Relaxed point defects in Nb2C (P-3m1)

Each is one defect in a periodic cell, named by the atoms that it adds and removes. Nearby atoms may have rearranged, and its site needn't be the most stable one. Unless it was free, the lattice is the bulk crystal's, which may come from another functional.

Os in place of one Nb atom (C18Nb35Os), relaxed in r2SCAN:
54
Lattice="-9.3998 0 0 4.6999 -8.1405 0 0 0 9.9658" pbc="T T T"
C -1.576 -8.135 0.001
C 1.576 -8.135 0.001
C -3.13 -5.425 0.009
C 0 -5.43 0.016
C 3.13 -5.425 0.009
C -7.83 -2.712 0.016
C -4.7 -2.724 0.001
C -1.57 -2.712 0.016
C 0 -0.004 0.009
Os -4.7 -6.331 1.161
Nb -4.7 -0.904 1.22
Nb -1.592 -6.331 1.256
Nb 1.592 -6.331 1.256
Nb -6.254 -3.641 1.256
Nb -3.145 -3.641 1.256
Nb 0 -3.618 1.255
Nb -7.847 -0.883 1.256
Nb -1.553 -0.883 1.256
Nb -3.153 -7.224 3.708
Nb 0 -7.233 3.723
Nb 3.153 -7.224 3.708
Nb -4.7 -4.546 3.708
Nb -1.562 -4.52 3.75
Nb 1.562 -4.52 3.75
Nb -6.269 -1.811 3.723
Nb -3.13 -1.811 3.723
Nb 0 -1.814 3.75
C -1.572 -8.137 4.968
C 1.572 -8.137 4.968
C 4.7 -8.139 4.974
C -3.135 -5.428 4.974
C 0 -5.429 4.991
C 3.135 -5.428 4.974
C -7.832 -2.713 4.991
C -4.7 -2.72 4.968
C -1.568 -2.713 4.991
Nb -4.7 -6.331 6.229
Nb -1.572 -6.335 6.225
Nb 1.572 -6.335 6.225
Nb -6.261 -3.621 6.225
Nb -3.139 -3.621 6.225
Nb 0 -3.618 6.248
Nb -7.833 -0.898 6.225
Nb -4.7 -0.904 6.22
Nb -1.567 -0.898 6.225
Nb -3.141 -7.231 8.739
Nb 0 -7.234 8.726
Nb 3.141 -7.231 8.739
Nb -4.7 -4.532 8.739
Nb -1.571 -4.525 8.732
Nb 1.571 -4.525 8.732
Nb -6.268 -1.81 8.726
Nb -3.131 -1.81 8.726
Nb 0 -1.804 8.732
